Relaxed structures: Fm-3m MgO(100) on Pa-3 RuSe2(100)

4 cells of MgO(100) on 1 of RuSe2(100), with [01-1] along [010]; the film is strained by +0.7% and +0.7% in the plane and −0.1% along its normal. The learned potential PET-MAD placed the film on the substrate, for up to three pairs of terminations. DFT then relaxed up to 6 Å on each side of the interface, with the rest of the substrate held and the rest of the film rigid, and the same atoms of each slab alone.

The interface (36 Mg, 36 O, 16 Ru and 32 Se atoms), relaxed in r2SCAN+rVV10:
120
Lattice="5.9569 0 0 0 5.9569 0 0 0 56" pbc="T T F"
Se 5.226 0.703 7.134
Se 3.707 3.687 7.132
Ru 5.888 2.888 7.954
Ru 3.046 5.866 7.956
Se 2.259 2.216 8.464
Se 0.719 5.192 8.466
Se 5.238 2.257 10.101
Se 3.7 5.235 10.101
Ru 0.002 0.006 10.795
Ru 2.982 2.984 10.794
Se 2.253 0.734 11.512
Se 0.727 3.71 11.511
Se 5.243 0.714 13.065
Se 3.692 3.692 13.065
Ru 2.978 0 13.779
Ru 0 2.978 13.779
Se 2.264 2.264 14.493
Se 0.714 5.243 14.493
Se 5.243 2.264 16.044
Se 3.692 5.243 16.044
Ru 0 0 16.758
Ru 2.978 2.978 16.758
Se 2.264 0.714 17.472
Se 0.714 3.692 17.472
Se 5.243 0.714 19.022
Se 3.692 3.692 19.022
Ru 2.978 0 19.736
Ru 0 2.978 19.736
Se 2.264 2.264 20.45
Se 0.714 5.243 20.45
Se 5.243 2.264 22.001
Se 3.692 5.243 22.001
Ru 0 0 22.715
Ru 2.978 2.978 22.715
Se 2.264 0.714 23.429
Se 0.714 3.692 23.429
Se 5.239 0.708 24.968
Se 3.697 3.686 24.968
Ru 5.954 2.969 25.69
Ru 2.981 5.947 25.69
Se 2.254 2.241 26.398
Se 0.724 5.22 26.398
Se 5.238 2.196 27.977
Se 3.697 5.173 27.977
Ru 2.936 2.874 28.549
Ru 0.042 5.853 28.549
Se 2.26 0.694 29.341
Se 0.719 3.673 29.341
O 4.466 1.892 32.128
O 4.47 4.87 32.128
Mg 0.003 0.4 32.215
Mg 2.978 0.397 32.152
O 1.486 1.887 32.175
Mg 0.001 3.376 32.152
Mg 2.976 3.379 32.215
O 1.494 4.865 32.175
O 2.984 0.397 34.263
O 5.952 0.397 34.271
Mg 1.489 1.886 34.266
Mg 4.468 1.887 34.263
O 2.983 3.376 34.271
O 5.952 3.376 34.263
Mg 1.49 4.864 34.266
Mg 4.468 4.865 34.263
Mg 2.98 0.396 36.359
Mg 5.956 0.396 36.363
O 1.49 1.885 36.356
O 4.468 1.885 36.358
Mg 2.98 3.374 36.363
Mg 5.956 3.374 36.359
O 1.49 4.864 36.356
O 4.468 4.864 36.358
O 0 0.396 38.452
O 2.979 0.396 38.452
Mg 1.49 1.885 38.452
Mg 4.468 1.885 38.452
O 0 3.374 38.452
O 2.979 3.374 38.452
Mg 1.49 4.864 38.452
Mg 4.468 4.864 38.452
Mg 0 0.396 40.542
Mg 2.979 0.396 40.542
O 1.49 1.885 40.542
O 4.468 1.885 40.542
Mg 0 3.374 40.542
Mg 2.979 3.374 40.542
O 1.49 4.864 40.542
O 4.468 4.864 40.542
O 0 0.396 42.632
O 2.979 0.396 42.632
Mg 1.49 1.885 42.632
Mg 4.468 1.885 42.632
O 0 3.374 42.632
O 2.979 3.374 42.632
Mg 1.49 4.864 42.632
Mg 4.468 4.864 42.632
Mg 2.977 0.395 44.724
Mg 5.955 0.395 44.724
O 1.488 1.885 44.707
O 4.466 1.885 44.707
Mg 2.977 3.374 44.724
Mg 5.955 3.374 44.724
O 1.488 4.863 44.707
O 4.466 4.863 44.707
O 2.976 0.395 46.794
O 5.954 0.395 46.794
Mg 1.487 1.885 46.812
Mg 4.466 1.885 46.812
O 2.976 3.374 46.794
O 5.954 3.374 46.794
Mg 1.487 4.863 46.812
Mg 4.466 4.863 46.812
Mg 2.976 0.396 48.893
Mg 5.955 0.396 48.893
O 1.488 1.885 48.911
O 4.466 1.885 48.911
Mg 2.976 3.374 48.893
Mg 5.955 3.374 48.893
O 1.488 4.863 48.911
O 4.466 4.863 48.911

The strained slab of Fm-3m MgO(100) alone (36 Mg and 36 O atoms), relaxed in r2SCAN+rVV10:
72
Lattice="5.9569 0 0 0 5.9569 0 0 0 30.24" pbc="T T F"
O 1.492 1.864 6.727
O 4.47 1.864 6.727
O 1.492 4.843 6.727
O 4.47 4.843 6.727
Mg 0.003 0.375 6.768
Mg 2.981 0.375 6.768
Mg 0.003 3.353 6.768
Mg 2.981 3.353 6.768
O 0.003 0.375 8.847
O 2.981 0.375 8.847
Mg 1.492 1.864 8.84
Mg 4.47 1.864 8.84
O 0.003 3.353 8.847
O 2.981 3.353 8.847
Mg 1.492 4.843 8.84
Mg 4.47 4.843 8.84
Mg 0.003 0.375 10.938
Mg 2.981 0.375 10.938
O 1.492 1.864 10.937
O 4.47 1.864 10.937
Mg 0.003 3.353 10.938
Mg 2.981 3.353 10.938
O 1.492 4.843 10.937
O 4.47 4.843 10.937
O 0.003 0.375 13.03
O 2.981 0.375 13.03
Mg 1.492 1.864 13.03
Mg 4.471 1.864 13.03
O 0.003 3.353 13.03
O 2.981 3.353 13.03
Mg 1.492 4.843 13.03
Mg 4.471 4.843 13.03
Mg 0.003 0.375 15.12
Mg 2.981 0.375 15.12
O 1.492 1.864 15.12
O 4.471 1.864 15.12
Mg 0.003 3.353 15.12
Mg 2.981 3.353 15.12
O 1.492 4.843 15.12
O 4.471 4.843 15.12
O 0.003 0.375 17.21
O 2.981 0.375 17.21
Mg 1.492 1.864 17.21
Mg 4.471 1.864 17.21
O 0.003 3.353 17.21
O 2.981 3.353 17.21
Mg 1.492 4.843 17.21
Mg 4.471 4.843 17.21
Mg 0.001 0.375 19.302
Mg 2.979 0.375 19.302
O 1.49 1.864 19.285
O 4.469 1.864 19.285
Mg 0.001 3.353 19.302
Mg 2.979 3.353 19.302
O 1.49 4.842 19.285
O 4.469 4.842 19.285
O 0 0.375 21.372
O 2.978 0.375 21.372
Mg 1.49 1.864 21.39
Mg 4.468 1.864 21.39
O 0 3.353 21.372
O 2.978 3.353 21.372
Mg 1.49 4.843 21.39
Mg 4.468 4.843 21.39
Mg 0 0.375 23.471
Mg 2.979 0.375 23.471
O 1.49 1.864 23.489
O 4.469 1.864 23.489
Mg 0 3.353 23.471
Mg 2.979 3.353 23.471
O 1.49 4.843 23.489
O 4.469 4.843 23.489
